Relaxed structures: Cmcm KCuO2(010) on Pm-3m BaSnO3(100)

3 cells of KCuO2(010) on 4 of BaSnO3(100), with [100] along [010]; the film is strained by +1.7% and −4.1% in the plane and +0.8% along its normal. The learned potential PET-MAD placed the film on the substrate, for up to three pairs of terminations. DFT then relaxed up to 6 Å on each side of the interface, with the rest of the substrate held and the rest of the film rigid, and the same atoms of each slab alone.

The interface (20 Ba, 24 Cu, 24 K, 108 O and 20 Sn atoms), relaxed in r2SCAN+rVV10:
196
Lattice="4.1233 0 0 0 16.4931 0 0 0 56" pbc="T T F"
O 2.059 2.06 6.972
O 2.059 6.183 6.972
O 2.059 10.307 6.972
O 2.059 14.43 6.972
Ba 0.001 -0.001 7.096
Ba 0.001 4.122 7.096
Ba 0.001 8.245 7.096
Ba 0.001 12.369 7.096
O 0 2.06 9.032
Sn 2.061 2.059 9.011
O 2.062 4.122 9.032
O 0 6.183 9.032
Sn 2.061 6.183 9.011
O 2.062 8.245 9.032
O 0 10.306 9.032
Sn 2.061 10.306 9.011
O 2.062 12.368 9.032
O 0 14.43 9.032
Sn 2.061 14.429 9.011
O 2.062 16.491 9.032
O 2.061 2.062 11.082
Ba 4.121 4.12 11.111
O 2.061 6.185 11.082
Ba 4.121 8.244 11.111
O 2.061 10.309 11.082
Ba 4.121 12.367 11.111
O 2.061 14.432 11.082
Ba 4.121 16.49 11.111
O 2.062 0 13.145
O 0 2.062 13.145
Sn 2.062 2.062 13.145
O 2.062 4.123 13.145
O 0 6.185 13.145
Sn 2.062 6.185 13.145
O 2.062 8.246 13.145
O 0 10.308 13.145
Sn 2.062 10.308 13.145
O 2.062 12.37 13.145
O 0 14.431 13.145
Sn 2.062 14.431 13.145
Ba 0 0 15.207
O 2.062 2.062 15.207
Ba 0 4.123 15.207
O 2.062 6.185 15.207
Ba 0 8.246 15.207
O 2.062 10.308 15.207
Ba 0 12.37 15.207
O 2.062 14.431 15.207
O 2.062 0 17.268
O 0 2.062 17.268
Sn 2.062 2.062 17.268
O 2.062 4.123 17.268
O 0 6.185 17.268
Sn 2.062 6.185 17.268
O 2.062 8.246 17.268
O 0 10.308 17.268
Sn 2.062 10.308 17.268
O 2.062 12.37 17.268
O 0 14.431 17.268
Sn 2.062 14.431 17.268
Ba 0 0 19.33
O 2.062 2.062 19.33
Ba 0 4.123 19.33
O 2.062 6.185 19.33
Ba 0 8.246 19.33
O 2.062 10.308 19.33
Ba 0 12.37 19.33
O 2.062 14.431 19.33
O 2.063 0.007 21.393
O 0.002 2.055 21.411
Sn 2.063 2.068 21.422
O 2.063 4.117 21.392
O 0.001 6.189 21.382
Sn 2.063 6.173 21.396
O 2.063 8.248 21.378
O 0.001 10.313 21.391
Sn 2.063 10.299 21.371
O 2.063 12.367 21.377
O 0.001 14.422 21.379
Sn 2.063 14.445 21.368
Ba 0.002 8.179 23.425
O 2.063 10.33 23.437
Ba 0.002 12.367 23.377
O 2.063 14.399 23.411
Ba 0.002 0.087 23.477
O 2.064 2.037 23.53
Ba 0.003 4.111 23.501
O 2.064 6.223 23.454
O 2.064 4.141 25.315
O 0.004 6.196 25.409
O 2.065 8.256 25.422
Sn 2.065 10.294 25.443
O 2.065 12.361 25.447
O 0.003 14.375 25.428
Sn 2.064 14.422 25.406
O 2.064 16.458 25.459
O 0.003 1.986 25.611
Sn 2.065 6.124 25.55
O 0.003 10.32 25.603
Sn 2.065 2.171 25.69
K 0.005 8.083 27.116
K 0.002 16.282 27.144
K 0.005 12.489 27.21
O 2.067 6.137 27.77
O 2.07 3.07 27.863
O 2.062 14.269 28.129
O 2.06 0.522 28.2
O 2.063 8.929 28.175
O 2.063 11.51 28.273
Cu 2.091 4.629 28.919
Cu 2.084 7.417 29.179
Cu 2.087 1.914 29.275
Cu 2.089 10.165 29.437
Cu 2.082 12.914 29.423
Cu 2.082 15.656 29.365
O 2.107 5.936 30.205
O 2.11 3.415 30.283
O 2.108 8.683 30.525
O 2.102 0.553 30.558
O 2.108 11.536 30.647
O 2.1 14.312 30.587
K 0.046 4.675 31.515
K 0.041 10.144 31.728
K 0.037 15.671 31.723
K 2.119 1.919 32.765
K 2.119 7.417 32.765
K 2.119 12.915 32.765
O 0.058 0.567 33.929
O 0.057 3.272 33.929
O 0.058 6.065 33.929
O 0.057 8.77 33.929
O 0.058 11.562 33.929
O 0.057 14.268 33.929
Cu 0.057 4.669 35.115
Cu 0.057 10.166 35.115
Cu 0.057 15.664 35.115
Cu 0.058 1.919 35.171
Cu 0.058 7.417 35.171
Cu 0.058 12.915 35.171
O 0.057 0.523 36.357
O 0.056 3.316 36.357
O 0.057 6.021 36.357
O 0.056 8.813 36.357
O 0.057 11.519 36.357
O 0.056 14.311 36.357
K 2.119 4.668 37.521
K 2.119 10.166 37.521
K 2.119 15.663 37.521
K 0.057 1.919 38.609
K 0.057 7.417 38.609
K 0.057 12.915 38.609
O 2.119 0.567 39.772
O 2.118 3.272 39.773
O 2.119 6.065 39.772
O 2.118 8.77 39.773
O 2.119 11.562 39.772
O 2.118 14.268 39.773
Cu 2.119 1.919 41.014
Cu 2.119 4.669 40.959
Cu 2.119 7.417 41.014
Cu 2.119 10.166 40.959
Cu 2.119 12.915 41.014
Cu 2.119 15.664 40.959
O 2.119 0.523 42.201
O 2.118 3.316 42.201
O 2.119 6.021 42.201
O 2.118 8.813 42.201
O 2.119 11.519 42.201
O 2.118 14.311 42.201
K 0.057 4.668 43.365
K 0.057 10.166 43.365
K 0.057 15.663 43.365
K 2.125 1.917 44.442
K 2.125 7.415 44.442
K 2.125 12.912 44.442
O 0.059 0.576 45.603
O 0.057 3.262 45.604
O 0.059 6.074 45.603
O 0.057 8.76 45.604
O 0.059 11.572 45.603
O 0.057 14.258 45.604
Cu 0.06 1.919 46.848
Cu 0.059 4.669 46.769
Cu 0.06 7.417 46.848
Cu 0.059 10.166 46.769
Cu 0.06 12.914 46.848
Cu 0.059 15.664 46.769
O 0.063 0.514 48.014
O 0.062 3.325 48.012
O 0.063 6.012 48.014
O 0.062 8.823 48.012
O 0.063 11.51 48.014
O 0.062 14.321 48.012
K 2.124 4.669 49.018
K 2.124 10.167 49.018
K 2.124 15.665 49.018

The strained slab of Cmcm KCuO2(010) alone (24 Cu, 24 K and 48 O atoms), relaxed in r2SCAN+rVV10:
96
Lattice="4.1233 0 0 0 16.4931 0 0 0 35.84" pbc="T T F"
K 0.065 1.912 6.965
K 0.065 7.41 6.965
K 0.065 12.907 6.965
O 2.125 0.568 7.973
O 2.125 3.255 7.973
O 2.125 6.065 7.973
O 2.125 8.752 7.973
O 2.125 11.563 7.973
O 2.125 14.25 7.973
Cu 2.126 4.66 9.138
Cu 2.126 10.158 9.138
Cu 2.126 15.655 9.138
Cu 2.126 1.911 9.216
Cu 2.126 7.408 9.216
Cu 2.126 12.906 9.216
O 2.126 0.505 10.383
O 2.126 3.316 10.382
O 2.126 6.003 10.383
O 2.126 8.813 10.382
O 2.126 11.5 10.383
O 2.126 14.311 10.382
K 0.066 4.659 11.543
K 0.066 10.157 11.543
K 0.066 15.655 11.543
K 2.129 1.911 12.621
K 2.129 7.408 12.621
K 2.129 12.906 12.621
O 0.068 0.558 13.785
O 0.067 3.263 13.785
O 0.068 6.056 13.785
O 0.067 8.761 13.785
O 0.068 11.554 13.785
O 0.067 14.259 13.785
Cu 0.068 1.911 15.027
Cu 0.067 4.66 14.971
Cu 0.068 7.408 15.027
Cu 0.067 10.158 14.971
Cu 0.068 12.906 15.027
Cu 0.067 15.655 14.971
O 0.067 0.514 16.213
O 0.066 3.307 16.213
O 0.067 6.012 16.213
O 0.066 8.805 16.213
O 0.067 11.51 16.213
O 0.066 14.302 16.213
K 2.129 4.659 17.377
K 2.129 10.157 17.377
K 2.129 15.655 17.377
K 0.067 1.911 18.465
K 0.067 7.408 18.465
K 0.067 12.906 18.465
O 2.129 0.558 19.629
O 2.128 3.263 19.629
O 2.129 6.056 19.629
O 2.128 8.761 19.629
O 2.129 11.554 19.629
O 2.128 14.259 19.629
Cu 2.129 4.66 20.815
Cu 2.129 10.158 20.815
Cu 2.129 15.655 20.815
Cu 2.129 1.911 20.871
Cu 2.129 7.408 20.871
Cu 2.129 12.906 20.871
O 2.129 0.514 22.057
O 2.128 3.307 22.057
O 2.129 6.012 22.057
O 2.128 8.805 22.057
O 2.129 11.51 22.057
O 2.128 14.302 22.057
K 0.067 4.659 23.221
K 0.067 10.157 23.221
K 0.067 15.655 23.221
K 2.135 1.908 24.299
K 2.135 7.406 24.299
K 2.135 12.903 24.299
O 0.069 0.567 25.459
O 0.067 3.253 25.46
O 0.069 6.065 25.459
O 0.067 8.751 25.46
O 0.069 11.563 25.459
O 0.067 14.249 25.46
Cu 0.07 4.66 26.625
Cu 0.07 10.158 26.625
Cu 0.07 15.655 26.625
Cu 0.07 1.91 26.704
Cu 0.07 7.408 26.704
Cu 0.07 12.905 26.704
O 0.073 0.506 27.87
O 0.072 3.316 27.868
O 0.073 6.003 27.87
O 0.072 8.814 27.868
O 0.073 11.501 27.87
O 0.072 14.312 27.868
K 2.134 4.66 28.875
K 2.134 10.158 28.875
K 2.134 15.656 28.875

The interface (20 Ba, 24 Cu, 24 K, 108 O and 20 Sn atoms), relaxed in r2SCAN+rVV10:
196
Lattice="4.1233 0 0 0 16.4931 0 0 0 56" pbc="T T F"
Sn 2.06 2.06 6.706
O 4.122 2.059 6.688
O 2.064 4.122 6.688
Sn 2.06 6.184 6.706
O 4.122 6.182 6.688
O 2.064 8.245 6.688
Sn 2.06 10.307 6.706
O 4.122 10.305 6.688
O 2.064 12.368 6.688
Sn 2.06 14.43 6.706
O 4.122 14.429 6.688
O 2.064 16.491 6.688
O 2.062 2.061 8.732
Ba 4.122 4.12 8.679
O 2.062 6.184 8.732
Ba 4.122 8.243 8.679
O 2.062 10.307 8.732
Ba 4.122 12.366 8.679
O 2.062 14.43 8.732
Ba 4.122 16.49 8.679
O 0.001 2.061 10.788
Sn 2.062 2.06 10.794
O 2.064 4.122 10.789
O 0.001 6.184 10.788
Sn 2.062 6.183 10.794
O 2.064 8.245 10.789
O 0.001 10.308 10.788
Sn 2.062 10.306 10.794
O 2.064 12.368 10.789
O 0.001 14.431 10.788
Sn 2.062 14.43 10.794
O 2.064 16.491 10.789
Ba 0 0 12.849
O 2.062 2.062 12.849
Ba 0 4.123 12.849
O 2.062 6.185 12.849
Ba 0 8.246 12.849
O 2.062 10.308 12.849
Ba 0 12.37 12.849
O 2.062 14.431 12.849
O 2.062 0 14.91
O 0 2.062 14.91
Sn 2.062 2.062 14.91
O 2.062 4.123 14.91
O 0 6.185 14.91
Sn 2.062 6.185 14.91
O 2.062 8.246 14.91
O 0 10.308 14.91
Sn 2.062 10.308 14.91
O 2.062 12.37 14.91
O 0 14.431 14.91
Sn 2.062 14.431 14.91
Ba 0 0 16.972
O 2.062 2.062 16.972
Ba 0 4.123 16.972
O 2.062 6.185 16.972
Ba 0 8.246 16.972
O 2.062 10.308 16.972
Ba 0 12.37 16.972
O 2.062 14.431 16.972
O 2.062 0 19.034
O 0 2.062 19.034
Sn 2.062 2.062 19.034
O 2.062 4.123 19.034
O 0 6.185 19.034
Sn 2.062 6.185 19.034
O 2.062 8.246 19.034
O 0 10.308 19.034
Sn 2.062 10.308 19.034
O 2.062 12.37 19.034
O 0 14.431 19.034
Sn 2.062 14.431 19.034
O 2.062 2.067 21.07
Ba 0 4.145 21.059
O 2.062 6.192 21.097
Ba 0 8.256 21.099
O 2.062 10.312 21.106
Ba 0 12.359 21.095
O 2.062 14.421 21.093
Ba 0 16.477 21.051
O 2.062 0.008 23.099
O 0 2.064 23.1
Sn 2.061 2.065 23.11
O 2.062 4.119 23.124
O 0 6.168 23.158
Sn 2.062 6.181 23.176
O 2.062 8.24 23.188
O 0 10.314 23.164
Sn 2.062 10.311 23.193
O 2.062 12.384 23.194
Sn 2.062 14.439 23.168
O 0 14.452 23.153
Ba 0 0.102 25.022
O 2.062 2.048 25.141
Ba 4.122 4.008 25.058
O 2.062 6.142 25.209
Ba 4.122 8.185 25.178
O 2.062 10.312 25.212
Ba 4.122 12.458 25.172
O 2.062 14.499 25.206
K 2.06 5.125 27.532
K 2.061 15.711 27.508
K 2.06 10.407 27.631
O 4.123 0.735 28.382
O 4.122 3.61 28.377
O 4.122 11.78 28.445
O 4.121 6.31 28.454
O 4.121 9.057 28.452
O 4.123 14.537 28.451
Cu 4.123 2.173 29.525
Cu 4.121 7.676 29.633
Cu 0 13.166 29.626
Cu 4.121 4.926 29.658
Cu 4.122 10.421 29.691
Cu 0 15.915 29.66
O 0 0.847 30.79
O 4.123 3.503 30.787
O 4.12 6.316 30.856
O 4.12 9.026 30.866
O 0 11.818 30.86
O 0.001 14.522 30.854
K 2.062 2.175 31.975
K 2.059 7.67 32.022
K 2.062 13.174 32.02
K 0 4.924 33.087
K 0 10.421 33.087
K 0 15.919 33.087
O 2.062 0.779 34.251
O 2.062 3.571 34.251
O 2.062 6.277 34.251
O 2.062 9.069 34.251
O 2.062 11.774 34.251
O 2.062 14.567 34.251
Cu 2.062 2.175 35.437
Cu 2.062 7.673 35.437
Cu 2.062 13.171 35.437
Cu 2.062 4.924 35.493
Cu 2.062 10.421 35.493
Cu 2.062 15.919 35.493
O 2.061 0.822 36.679
O 2.062 3.528 36.679
O 2.061 6.32 36.679
O 2.062 9.025 36.679
O 2.061 11.818 36.679
O 2.062 14.523 36.679
K 0 2.175 37.843
K 0 7.672 37.843
K 0 13.17 37.843
K 2.062 4.924 38.931
K 2.062 10.421 38.931
K 2.062 15.919 38.931
O 0 0.779 40.094
O 0.001 3.571 40.094
O 0 6.277 40.094
O 0.001 9.069 40.094
O 0 11.774 40.094
O 0.001 14.567 40.094
Cu 0 2.175 41.281
Cu 0.001 4.924 41.336
Cu 0 7.673 41.281
Cu 0.001 10.421 41.336
Cu 0 13.171 41.281
Cu 0.001 15.919 41.336
O 0 0.822 42.523
O 0 3.528 42.523
O 0 6.32 42.523
O 0 9.025 42.523
O 0 11.818 42.523
O 0 14.523 42.523
K 2.062 2.175 43.687
K 2.062 7.672 43.687
K 2.062 13.17 43.687
K 0.007 4.921 44.764
K 0.007 10.419 44.764
K 0.007 15.917 44.764
O 2.062 0.769 45.926
O 2.063 3.58 45.925
O 2.062 6.266 45.926
O 2.063 9.078 45.925
O 2.062 11.764 45.926
O 2.063 14.576 45.925
Cu 2.064 2.175 47.091
Cu 2.064 7.673 47.091
Cu 2.064 13.171 47.091
Cu 2.065 4.923 47.17
Cu 2.065 10.421 47.17
Cu 2.065 15.919 47.17
O 2.067 0.832 48.334
O 2.068 3.519 48.336
O 2.067 6.33 48.334
O 2.068 9.017 48.336
O 2.067 11.827 48.334
O 2.068 14.514 48.336
K 0.005 2.176 49.34
K 0.005 7.673 49.34
K 0.005 13.171 49.34
